Relaxed crystal structures

NdAlTeO6 (P-31c), relaxed in r2SCAN:
{"group": "P-31c", "cell": {"a": 5.054, "c": 10.253}, "sites": [["Nd", "2b", 0, 0, 0], ["Al", "2c", "1/3", "2/3", 0.25], ["Te", "2d", "2/3", "1/3", 0.25], ["O", "12i", 0.0018, 0.3743, 0.1459]]}

NaAsTeO6 (P-31c), relaxed in r2SCAN:
{"group": "P-31c", "cell": {"a": 4.995, "c": 10.331}, "sites": [["Na", "2b", 0, 0, 0], ["As", "2c", "1/3", "2/3", 0.25], ["Te", "2d", "2/3", "1/3", 0.25], ["O", "12i", 0.0134, 0.3827, 0.148]]}

NaSbTeO6 (P-31c), relaxed in r2SCAN:
{"group": "P-31c", "cell": {"a": 5.219, "c": 10.248}, "sites": [["Na", "2b", 0, 0, 0], ["Sb", "2c", "1/3", "2/3", 0.25], ["Te", "2d", "2/3", "1/3", 0.25], ["O", "12i", 0.9915, 0.3702, 0.1443]]}
